Relaxed structures from a DFT study of the reaction O-MoCl4* + H2O → O-MoCl3(OH)* + HCl (co-reactant's ligand exchange; following O-H* + MoCl5 → O-MoCl4* + HCl; the grafted Mo is bonded to one O of the surface) on hydroxylated α-Al2O3(0001), with 15.3 bridging OH per nm²

They can include metastable forms and reference structures, such as a clean host or a free molecule. Learned potentials proposed many of the starting structures, and made any amorphous part.

A slab (Al49Cl3H21MoO85, net moment 1 μB), relaxed in r2SCAN+rVV10 with the first 35 atoms held:
159
Lattice="12.5758 0 0 -6.2879 10.891 0 0 0 25" pbc="T T F"
Al 0.001 0 6
Al 8.085 1.556 6
Al 3.594 3.112 6
Al -0.897 4.668 6
Al 7.187 6.224 6
Al 2.696 7.78 6
Al -1.796 9.335 6
O 11.002 0.59 6.137
O 1.299 1.069 6.137
O 3.871 1.453 6.137
O 6.511 2.146 6.137
O 9.383 2.625 6.137
O -0.621 3.009 6.137
O 2.019 3.702 6.137
O 4.892 4.181 6.137
O 7.464 4.565 6.137
O -2.472 5.258 6.137
O 0.401 5.737 6.137
O 2.972 6.121 6.137
O 5.612 6.814 6.137
O -4.091 7.293 6.137
O -1.519 7.677 6.137
O 1.121 8.369 6.137
O 3.994 8.848 6.137
O 6.565 9.233 6.137
O -3.37 9.925 6.137
O -0.498 10.404 6.137
O 2.074 10.788 6.137
Al 5.39 1.038 7.002
Al 0.899 2.594 7.002
Al 8.984 4.149 7.002
Al 4.492 5.705 7.002
Al 0.001 7.261 7.002
Al -4.49 8.817 7.002
Al 3.594 10.373 7.002
Al 2.695 0.523 7.281
Al 10.78 2.073 7.278
Al 6.286 3.632 7.281
Al 1.801 5.187 7.281
Al -2.695 6.742 7.279
Al 5.39 8.298 7.282
Al 0.901 9.855 7.282
O 4.268 0.066 8.284
O 6.785 0.557 8.276
O 9.596 0.931 8.274
O -0.212 1.622 8.28
O 2.298 2.118 8.277
O 5.105 2.488 8.278
O 7.869 3.175 8.278
O 10.385 3.666 8.265
O 0.618 4.046 8.274
O 3.378 4.736 8.278
O 5.893 5.227 8.272
O 8.701 5.603 8.279
O -1.119 6.295 8.295
O 1.396 6.785 8.277
O 4.209 7.158 8.276
O 6.976 7.847 8.283
O -3.088 8.343 8.286
O -0.293 8.706 8.293
O 2.477 9.401 8.277
O 4.995 9.895 8.276
O -4.767 10.269 8.288
Al -0.889 4.652 9.14
Al -1.8 9.347 9.144
Al 0 0.003 9.153
Al 8.083 1.547 9.151
Al 3.596 3.117 9.161
Al 7.181 6.218 9.155
Al 2.697 7.779 9.152
Al 5.387 1.055 9.618
Al 0.912 2.593 9.615
Al 8.965 4.128 9.594
Al 4.492 5.707 9.616
Al 0.006 7.263 9.617
Al -4.498 8.827 9.614
Al 3.593 10.377 9.609
O -2.274 5.099 10.428
O 8.365 0.126 10.457
O 11.19 0.484 10.459
O 1.116 0.964 10.474
O 3.857 1.672 10.456
O 6.704 2.042 10.463
O 9.211 2.515 10.45
O -0.606 3.232 10.464
O 2.211 3.593 10.465
O 4.712 4.083 10.459
O 7.474 4.804 10.461
O 0.218 5.632 10.464
O 2.969 6.352 10.458
O 5.806 6.708 10.456
O 8.323 7.209 10.471
O -1.562 7.905 10.522
O 1.301 8.266 10.464
O 3.803 8.747 10.458
O 6.561 9.464 10.463
O -3.19 9.8 10.525
O -0.68 10.295 10.45
Al -2.683 6.633 11.268
Al 2.683 0.54 11.41
Al 10.79 2.08 11.383
Al 6.298 3.646 11.422
Al 1.82 5.184 11.394
Al 5.374 8.301 11.38
Al 0.922 9.876 11.399
Al 12.543 0.022 11.724
Al 8.087 1.595 11.72
Al 3.611 3.13 11.739
Al -0.888 4.685 11.72
Al 7.168 6.263 11.743
Al 2.668 7.805 11.726
Al -1.758 9.408 11.707
O 4.115 0.043 12.546
O 8.747 5.918 12.533
O -0.259 8.902 12.542
O 6.937 0.485 12.581
O 9.624 1.114 12.555
O -0.42 1.554 12.62
O 2.443 2.018 12.606
H 0.337 2.164 12.64
O 5.143 2.724 12.601
O 7.705 3.121 12.601
O -2.045 3.585 12.597
H 8.473 3.711 12.629
O 0.631 4.225 12.581
O 3.177 4.658 12.613
O 6.048 5.132 12.595
O -1.343 6.247 12.56
O 1.534 6.677 12.597
H -0.586 6.858 12.586
O 4.207 7.327 12.556
O 6.734 7.796 12.588
O 2.272 9.331 12.62
O 5.12 9.792 12.599
O -4.788 10.443 12.609
H 5.36 1.782 12.676
H 3.932 5.267 12.664
H 7.403 8.491 12.656
H 3.032 9.936 12.662
O -2.848 8.458 13.155
H -1.699 3.293 13.443
H 3.981 0.04 13.501
H 7.19 0.241 13.473
H 9.79 1.31 13.476
H 2.712 1.871 13.516
H 0.824 4.454 13.489
H 6.274 4.8 13.468
H 8.985 5.919 13.472
H 1.875 6.431 13.461
H 4.409 7.523 13.471
H -0.059 8.953 13.479
H 5.459 9.525 13.457
H -4.721 10.736 13.522
Mo -2.911 8.282 14.863
O -2.992 6.379 15.149
H -2.1 6.003 15.155
Cl 7.497 8.277 15.631
Cl -2.833 10.563 15.578
Cl -0.731 8.098 15.669

A slab (Al49Cl3H21MoO85, net moment 1 μB), relaxed in r2SCAN+rVV10 with the first 35 atoms held:
159
Lattice="12.5758 0 0 -6.2879 10.891 0 0 0 25" pbc="T T F"
Al 0.001 0 6
Al 8.085 1.556 6
Al 3.594 3.112 6
Al -0.897 4.668 6
Al 7.187 6.224 6
Al 2.696 7.78 6
Al -1.796 9.335 6
O 11.002 0.59 6.137
O 1.299 1.069 6.137
O 3.871 1.453 6.137
O 6.511 2.146 6.137
O 9.383 2.625 6.137
O -0.621 3.009 6.137
O 2.019 3.702 6.137
O 4.892 4.181 6.137
O 7.464 4.565 6.137
O -2.472 5.258 6.137
O 0.401 5.737 6.137
O 2.972 6.121 6.137
O 5.612 6.814 6.137
O -4.091 7.293 6.137
O -1.519 7.677 6.137
O 1.121 8.369 6.137
O 3.994 8.848 6.137
O 6.565 9.233 6.137
O -3.37 9.925 6.137
O -0.498 10.404 6.137
O 2.074 10.788 6.137
Al 5.39 1.038 7.002
Al 0.899 2.594 7.002
Al 8.984 4.149 7.002
Al 4.492 5.705 7.002
Al 0.001 7.261 7.002
Al -4.49 8.817 7.002
Al 3.594 10.373 7.002
Al 2.695 0.524 7.281
Al 10.78 2.073 7.277
Al 6.286 3.632 7.28
Al 1.801 5.187 7.281
Al -2.695 6.742 7.279
Al 5.39 8.298 7.283
Al 0.901 9.855 7.282
O 4.268 0.066 8.284
O 6.785 0.557 8.276
O 9.596 0.93 8.274
O -0.213 1.621 8.279
O 2.298 2.118 8.276
O 5.105 2.488 8.278
O 7.869 3.175 8.278
O 10.385 3.664 8.263
O 0.618 4.045 8.273
O 3.377 4.736 8.278
O 5.892 5.228 8.274
O 8.7 5.604 8.278
O -1.118 6.295 8.292
O 1.397 6.786 8.277
O 4.21 7.158 8.279
O 6.976 7.846 8.284
O -3.088 8.343 8.287
O -0.292 8.706 8.292
O 2.478 9.4 8.278
O 4.995 9.895 8.276
O -4.768 10.268 8.289
Al -0.889 4.652 9.138
Al -1.799 9.346 9.145
Al 0 0.003 9.152
Al 8.083 1.546 9.151
Al 3.595 3.118 9.161
Al 7.182 6.219 9.154
Al 2.698 7.78 9.153
Al 5.386 1.054 9.618
Al 0.911 2.594 9.615
Al 8.966 4.125 9.592
Al 4.491 5.709 9.617
Al 0.007 7.262 9.617
Al -4.497 8.83 9.615
Al 3.593 10.376 9.61
O 9.21 2.513 10.45
O -2.276 5.099 10.418
O 8.365 0.125 10.459
O 11.189 0.483 10.46
O 1.115 0.963 10.47
O 3.857 1.674 10.455
O 6.703 2.041 10.462
O -0.608 3.231 10.463
O 2.21 3.594 10.466
O 4.712 4.084 10.458
O 7.475 4.804 10.459
O 0.218 5.63 10.46
O 2.97 6.353 10.461
O 5.807 6.709 10.465
O 8.322 7.211 10.474
O -1.561 7.91 10.517
O 1.301 8.267 10.465
O 3.804 8.748 10.462
O 6.561 9.459 10.466
O -3.189 9.802 10.527
O -0.678 10.295 10.451
Al -2.68 6.632 11.259
Al 2.681 0.544 11.412
Al 10.79 2.08 11.388
Al 6.298 3.645 11.413
Al 1.815 5.184 11.398
Al 5.376 8.3 11.39
Al 0.922 9.875 11.401
Al 12.542 0.024 11.721
Al 8.087 1.594 11.72
Al 3.611 3.134 11.739
Al -0.893 4.685 11.717
Al 7.17 6.261 11.744
Al 2.667 7.805 11.727
Al -1.757 9.408 11.709
O 4.111 0.045 12.54
O 8.751 5.906 12.527
O -1.356 6.245 12.539
O 6.934 0.488 12.581
O 9.622 1.111 12.557
O -0.421 1.551 12.62
O 2.441 2.023 12.603
H 0.33 2.168 12.647
O 5.145 2.726 12.6
O 7.705 3.124 12.599
O -2.055 3.585 12.583
H 8.478 3.71 12.618
O 0.623 4.23 12.584
O 3.176 4.659 12.614
O 6.05 5.129 12.598
O 1.531 6.679 12.595
H -0.602 6.853 12.602
O 4.206 7.329 12.564
O 6.743 7.787 12.617
O -0.26 8.905 12.551
O 2.272 9.331 12.622
O 5.128 9.789 12.604
O -4.785 10.445 12.594
H 5.367 1.785 12.667
H 3.927 5.273 12.667
H 7.411 8.486 12.664
H 3.028 9.94 12.664
O -2.828 8.453 13.162
H 4.064 0.067 13.502
H 7.182 0.246 13.476
H 9.792 1.314 13.477
H 2.701 1.883 13.516
H -1.743 3.341 13.457
H 0.781 4.479 13.495
H 6.282 4.76 13.453
H 8.981 5.928 13.463
H 1.856 6.436 13.465
H 4.386 7.554 13.477
H -0.055 8.954 13.487
H 5.475 9.534 13.463
H -4.746 10.703 13.519
Mo -2.893 8.329 14.874
O -3.634 6.601 15.274
H 7.989 6.66 15.436
Cl -0.882 7.438 15.578
Cl -4.982 9.121 15.602
Cl -2.061 10.417 15.625

A slab (Al49Cl3H21MoO85, net moment 1 μB), relaxed in r2SCAN+rVV10 with the first 35 atoms held:
159
Lattice="12.5758 0 0 -6.2879 10.891 0 0 0 25" pbc="T T F"
Al 0.001 0 6
Al 8.085 1.556 6
Al 3.594 3.112 6
Al -0.897 4.668 6
Al 7.187 6.224 6
Al 2.696 7.78 6
Al -1.796 9.335 6
O 11.002 0.59 6.137
O 1.299 1.069 6.137
O 3.871 1.453 6.137
O 6.511 2.146 6.137
O 9.383 2.625 6.137
O -0.621 3.009 6.137
O 2.019 3.702 6.137
O 4.892 4.181 6.137
O 7.464 4.565 6.137
O -2.472 5.258 6.137
O 0.401 5.737 6.137
O 2.972 6.121 6.137
O 5.612 6.814 6.137
O -4.091 7.293 6.137
O -1.519 7.677 6.137
O 1.121 8.369 6.137
O 3.994 8.848 6.137
O 6.565 9.233 6.137
O -3.37 9.925 6.137
O -0.498 10.404 6.137
O 2.074 10.788 6.137
Al 5.39 1.038 7.002
Al 0.899 2.594 7.002
Al 8.984 4.149 7.002
Al 4.492 5.705 7.002
Al 0.001 7.261 7.002
Al -4.49 8.817 7.002
Al 3.594 10.373 7.002
Al 2.695 0.524 7.282
Al 10.78 2.073 7.277
Al 6.286 3.632 7.281
Al 1.801 5.187 7.281
Al -2.695 6.742 7.279
Al 5.39 8.298 7.283
Al 0.901 9.855 7.282
O 4.268 0.066 8.285
O 6.785 0.557 8.277
O 9.596 0.931 8.273
O -0.213 1.622 8.278
O 2.299 2.118 8.277
O 5.105 2.488 8.279
O 7.868 3.175 8.278
O 10.385 3.665 8.263
O 0.618 4.045 8.273
O 3.378 4.736 8.278
O 5.892 5.227 8.273
O 8.7 5.603 8.279
O -1.118 6.295 8.293
O 1.397 6.785 8.277
O 4.21 7.158 8.278
O 6.976 7.846 8.283
O -3.089 8.344 8.287
O -0.292 8.707 8.293
O 2.478 9.4 8.277
O 4.995 9.895 8.275
O -4.767 10.268 8.288
Al -0.889 4.652 9.138
Al -1.8 9.346 9.145
Al 0 0.003 9.151
Al 8.084 1.547 9.151
Al 3.595 3.118 9.162
Al 7.181 6.219 9.155
Al 2.698 7.779 9.153
Al 5.386 1.056 9.618
Al 0.911 2.594 9.615
Al 8.965 4.127 9.593
Al 4.492 5.708 9.618
Al 0.007 7.263 9.617
Al -4.498 8.829 9.615
Al 3.594 10.376 9.609
O 9.21 2.514 10.45
O -2.275 5.099 10.419
O 8.366 0.125 10.457
O 11.189 0.484 10.458
O 1.115 0.964 10.469
O 3.857 1.671 10.46
O 6.703 2.04 10.466
O -0.607 3.232 10.463
O 2.21 3.594 10.466
O 4.713 4.082 10.461
O 7.474 4.804 10.461
O 0.218 5.632 10.461
O 2.969 6.352 10.46
O 5.807 6.709 10.461
O 8.322 7.211 10.473
O -1.563 7.91 10.515
O 1.304 8.267 10.462
O 3.804 8.747 10.46
O 6.559 9.461 10.461
O -3.189 9.801 10.529
O -0.68 10.299 10.455
Al -2.678 6.634 11.258
Al 2.68 0.543 11.415
Al 10.791 2.081 11.386
Al 6.299 3.645 11.423
Al 1.817 5.184 11.397
Al 5.376 8.301 11.386
Al 0.923 9.875 11.396
Al 12.541 0.023 11.718
Al 8.088 1.594 11.719
Al 3.611 3.133 11.741
Al -0.892 4.686 11.718
Al 7.167 6.263 11.745
Al 2.669 7.804 11.727
Al -1.758 9.412 11.709
O 8.752 5.913 12.522
O -1.352 6.247 12.547
O -0.258 8.905 12.536
O 4.103 0.037 12.564
O 6.943 0.482 12.589
O 9.624 1.112 12.556
O -0.421 1.552 12.618
O 2.439 2.023 12.604
H 0.332 2.166 12.645
O 5.142 2.723 12.605
O 7.707 3.121 12.602
O -2.054 3.587 12.585
H 8.479 3.706 12.621
O 0.625 4.229 12.583
O 3.176 4.66 12.615
O 6.05 5.13 12.597
O 1.532 6.68 12.598
H -0.594 6.852 12.593
O 4.208 7.328 12.56
O 6.738 7.79 12.606
O 2.274 9.331 12.622
O 5.125 9.791 12.601
O -4.787 10.447 12.591
H 5.355 1.78 12.675
H 3.929 5.272 12.665
H 7.408 8.485 12.669
H 3.035 9.934 12.661
O -2.832 8.423 13.18
H 3.971 0.017 13.521
H 7.249 0.211 13.457
H 9.798 1.316 13.474
H 2.696 1.879 13.517
H -1.738 3.338 13.457
H 0.79 4.471 13.494
H 6.277 4.799 13.47
H 9 5.894 13.45
H 1.868 6.431 13.462
H 4.405 7.53 13.474
H -0.041 8.887 13.47
H 5.47 9.532 13.46
H -4.764 10.694 13.52
Mo -2.878 8.503 14.892
O -2.425 10.344 15.301
Cl -5.01 9.184 15.531
Cl -0.694 8.086 15.638
H -1.502 10.438 15.577
Cl -3.427 6.38 15.697

A slab (Al49Cl3H21MoO85, net moment 1 μB), relaxed in r2SCAN+rVV10 with the first 35 atoms held:
159
Lattice="12.5758 0 0 -6.2879 10.891 0 0 0 25" pbc="T T F"
Al 0.001 0 6
Al 8.085 1.556 6
Al 3.594 3.112 6
Al -0.897 4.668 6
Al 7.187 6.224 6
Al 2.696 7.78 6
Al -1.796 9.335 6
O 11.002 0.59 6.137
O 1.299 1.069 6.137
O 3.871 1.453 6.137
O 6.511 2.146 6.137
O 9.383 2.625 6.137
O -0.621 3.009 6.137
O 2.019 3.702 6.137
O 4.892 4.181 6.137
O 7.464 4.565 6.137
O -2.472 5.258 6.137
O 0.401 5.737 6.137
O 2.972 6.121 6.137
O 5.612 6.814 6.137
O -4.091 7.293 6.137
O -1.519 7.677 6.137
O 1.121 8.369 6.137
O 3.994 8.848 6.137
O 6.565 9.233 6.137
O -3.37 9.925 6.137
O -0.498 10.404 6.137
O 2.074 10.788 6.137
Al 5.39 1.038 7.002
Al 0.899 2.594 7.002
Al 8.984 4.149 7.002
Al 4.492 5.705 7.002
Al 0.001 7.261 7.002
Al -4.49 8.817 7.002
Al 3.594 10.373 7.002
Al 2.695 0.522 7.282
Al 10.78 2.073 7.278
Al 6.287 3.631 7.279
Al 1.799 5.187 7.282
Al -2.695 6.742 7.279
Al 5.39 8.299 7.282
Al 0.9 9.855 7.283
O 4.269 0.068 8.285
O 6.786 0.559 8.276
O 9.597 0.932 8.276
O -0.213 1.622 8.279
O 2.299 2.118 8.278
O 5.107 2.49 8.277
O 7.869 3.175 8.28
O 10.384 3.665 8.267
O 0.618 4.045 8.275
O 3.379 4.735 8.281
O 5.892 5.226 8.274
O 8.699 5.602 8.278
O -1.119 6.293 8.292
O 1.396 6.783 8.276
O 4.208 7.157 8.277
O 6.975 7.846 8.28
O -3.089 8.343 8.283
O -0.293 8.706 8.291
O 2.478 9.401 8.276
O 4.994 9.896 8.275
O -4.768 10.269 8.286
Al -0.891 4.653 9.142
Al 7.182 6.22 9.148
Al 0.001 0.003 9.154
Al 8.085 1.547 9.155
Al 3.597 3.116 9.157
Al 2.695 7.78 9.151
Al -1.8 9.345 9.151
Al 5.39 1.052 9.615
Al 0.907 2.594 9.616
Al 8.968 4.126 9.595
Al 4.49 5.71 9.615
Al 0.001 7.263 9.618
Al -4.496 8.829 9.613
Al 3.594 10.377 9.61
O -2.281 5.101 10.431
O -0.676 10.295 10.446
O 8.363 0.124 10.457
O 11.19 0.483 10.461
O 1.119 0.965 10.469
O 3.868 1.69 10.458
O 6.699 2.044 10.466
O 9.201 2.515 10.461
O -0.612 3.23 10.465
O 2.206 3.598 10.47
O 4.714 4.085 10.47
O 7.474 4.801 10.461
O 0.213 5.63 10.463
O 2.969 6.349 10.461
O 5.806 6.707 10.455
O 8.323 7.207 10.466
O -1.562 7.906 10.515
O 1.307 8.262 10.456
O 3.806 8.746 10.457
O 6.562 9.464 10.459
O -3.19 9.798 10.518
Al -2.682 6.64 11.276
Al 2.696 0.541 11.405
Al 10.785 2.075 11.389
Al 6.301 3.647 11.403
Al 1.805 5.193 11.399
Al 5.378 8.305 11.381
Al 0.924 9.863 11.392
Al 12.555 0.023 11.727
Al 8.068 1.582 11.73
Al 3.58 3.146 11.733
Al -0.899 4.681 11.723
Al 7.173 6.272 11.728
Al 2.673 7.802 11.725
Al -1.766 9.415 11.721
O 8.739 5.909 12.54
O -0.253 8.899 12.526
O 4.094 0.041 12.572
O 6.931 0.457 12.583
H 4.832 0.67 12.636
O 9.613 1.11 12.558
O -0.422 1.55 12.622
O 2.445 2.017 12.612
O 5.124 2.677 12.571
O 7.677 3.11 12.622
O -2.054 3.577 12.598
O 0.624 4.227 12.58
O 3.17 4.667 12.626
O 6.066 5.134 12.61
O -1.353 6.24 12.557
O 1.527 6.683 12.589
H -0.6 6.852 12.603
O 4.212 7.322 12.557
O 6.738 7.792 12.583
O 2.28 9.325 12.617
O 5.133 9.791 12.602
O -4.764 10.44 12.582
H 0.335 2.159 12.656
H 8.448 3.698 12.655
H 3.911 5.295 12.661
H 7.408 8.485 12.666
H 3.037 9.933 12.658
O -2.822 8.46 13.113
H -1.706 3.293 13.447
H 7.195 0.188 13.466
H 9.793 1.284 13.481
H 2.786 1.741 13.468
H 5.288 2.886 13.491
H 0.81 4.442 13.493
H 6.414 4.888 13.471
H 8.945 5.999 13.482
H 1.826 6.454 13.471
H 4.407 7.535 13.469
H -0.057 8.919 13.466
H 5.479 9.529 13.46
H -4.66 10.679 13.507
Mo -2.849 8.36 14.836
O -3.204 6.509 15.242
H -2.368 6.036 15.363
Cl -0.661 7.81 15.517
Cl 7.53 8.698 15.502
Cl -2.414 10.457 15.755

A slab (Al49Cl3H21MoO85, net moment 1 μB), relaxed in r2SCAN+rVV10 with the first 35 atoms held:
159
Lattice="12.5758 0 0 -6.2879 10.891 0 0 0 25" pbc="T T F"
Al 0.001 0 6
Al 8.085 1.556 6
Al 3.594 3.112 6
Al -0.897 4.668 6
Al 7.187 6.224 6
Al 2.696 7.78 6
Al -1.796 9.335 6
O 11.002 0.59 6.137
O 1.299 1.069 6.137
O 3.871 1.453 6.137
O 6.511 2.146 6.137
O 9.383 2.625 6.137
O -0.621 3.009 6.137
O 2.019 3.702 6.137
O 4.892 4.181 6.137
O 7.464 4.565 6.137
O -2.472 5.258 6.137
O 0.401 5.737 6.137
O 2.972 6.121 6.137
O 5.612 6.814 6.137
O -4.091 7.293 6.137
O -1.519 7.677 6.137
O 1.121 8.369 6.137
O 3.994 8.848 6.137
O 6.565 9.233 6.137
O -3.37 9.925 6.137
O -0.498 10.404 6.137
O 2.074 10.788 6.137
Al 5.39 1.038 7.002
Al 0.899 2.594 7.002
Al 8.984 4.149 7.002
Al 4.492 5.705 7.002
Al 0.001 7.261 7.002
Al -4.49 8.817 7.002
Al 3.594 10.373 7.002
Al 2.694 0.523 7.282
Al 10.78 2.073 7.278
Al 6.287 3.631 7.28
Al 1.8 5.187 7.282
Al -2.695 6.742 7.278
Al 5.39 8.299 7.283
Al 0.901 9.855 7.283
O 4.269 0.068 8.286
O 6.786 0.56 8.277
O 9.596 0.932 8.275
O -0.213 1.622 8.277
O 2.3 2.118 8.278
O 5.107 2.49 8.28
O 7.867 3.175 8.281
O 10.383 3.663 8.265
O 0.618 4.043 8.273
O 3.379 4.735 8.282
O 5.892 5.226 8.276
O 8.698 5.603 8.277
O -1.119 6.294 8.29
O 1.398 6.784 8.275
O 4.209 7.157 8.278
O 6.975 7.846 8.281
O -3.088 8.343 8.284
O -0.291 8.707 8.29
O 2.477 9.4 8.277
O 4.993 9.896 8.274
O -4.768 10.269 8.285
Al -0.89 4.652 9.139
Al -1.799 9.345 9.149
Al -0.001 0.003 9.152
Al 8.086 1.547 9.156
Al 3.596 3.116 9.159
Al 7.182 6.22 9.151
Al 2.696 7.78 9.153
Al 5.39 1.053 9.615
Al 0.906 2.593 9.615
Al 8.966 4.125 9.594
Al 4.491 5.71 9.618
Al 0.005 7.261 9.616
Al -4.497 8.831 9.613
Al 3.593 10.377 9.611
O -2.282 5.101 10.419
O 8.361 0.124 10.459
O 11.188 0.483 10.459
O 1.117 0.965 10.462
O 3.87 1.685 10.466
O 6.697 2.043 10.471
O 9.199 2.514 10.46
O -0.614 3.23 10.462
O 2.207 3.596 10.47
O 4.715 4.084 10.473
O 7.477 4.805 10.467
O 0.217 5.626 10.454
O 2.97 6.348 10.463
O 5.808 6.709 10.461
O 8.323 7.21 10.471
O -1.557 7.911 10.508
O 1.303 8.261 10.459
O 3.804 8.745 10.458
O 6.557 9.462 10.454
O -3.186 9.797 10.519
O -0.676 10.3 10.451
Al -2.676 6.641 11.262
Al 2.69 0.535 11.406
Al 10.783 2.076 11.392
Al 6.303 3.65 11.405
Al 1.804 5.19 11.403
Al 5.378 8.308 11.384
Al 0.922 9.858 11.397
Al 12.553 0.026 11.722
Al 8.065 1.58 11.731
Al 3.579 3.141 11.736
Al -0.899 4.683 11.716
Al 7.172 6.281 11.736
Al 2.673 7.8 11.729
Al -1.762 9.407 11.717
O 8.746 5.91 12.542
O -1.352 6.247 12.518
O -0.254 8.892 12.548
O 4.095 0.031 12.598
O 6.937 0.451 12.601
H 4.832 0.667 12.624
O 9.61 1.113 12.56
O -0.426 1.549 12.619
O 2.438 2.012 12.605
O 5.124 2.676 12.579
O 7.677 3.111 12.623
O -2.061 3.584 12.586
O 0.619 4.229 12.582
O 3.17 4.661 12.628
O 6.072 5.136 12.618
O 1.527 6.68 12.583
H -0.608 6.867 12.599
O 4.215 7.322 12.557
O 6.741 7.802 12.601
O 2.285 9.327 12.616
O 5.122 9.797 12.593
H 3.046 9.93 12.647
O -4.771 10.434 12.562
H 0.328 2.161 12.659
H 8.453 3.693 12.65
H 3.908 5.293 12.664
H 7.419 8.491 12.666
O -2.821 8.44 13.123
H 7.258 0.165 13.46
H 9.796 1.295 13.481
H 2.731 1.741 13.479
H 5.28 2.923 13.49
H -1.745 3.34 13.459
H 0.784 4.455 13.497
H 6.431 4.89 13.475
H 8.966 6.031 13.468
H 1.794 6.467 13.48
H 4.407 7.524 13.473
H -0.145 9.113 13.481
H 5.452 9.542 13.459
H -4.651 10.667 13.491
Mo -2.675 8.589 14.841
O -1.145 9.703 15.189
H -1.416 10.631 15.208
Cl -1.27 6.92 15.578
Cl -3.879 10.489 15.592
Cl 8.131 7.316 15.677
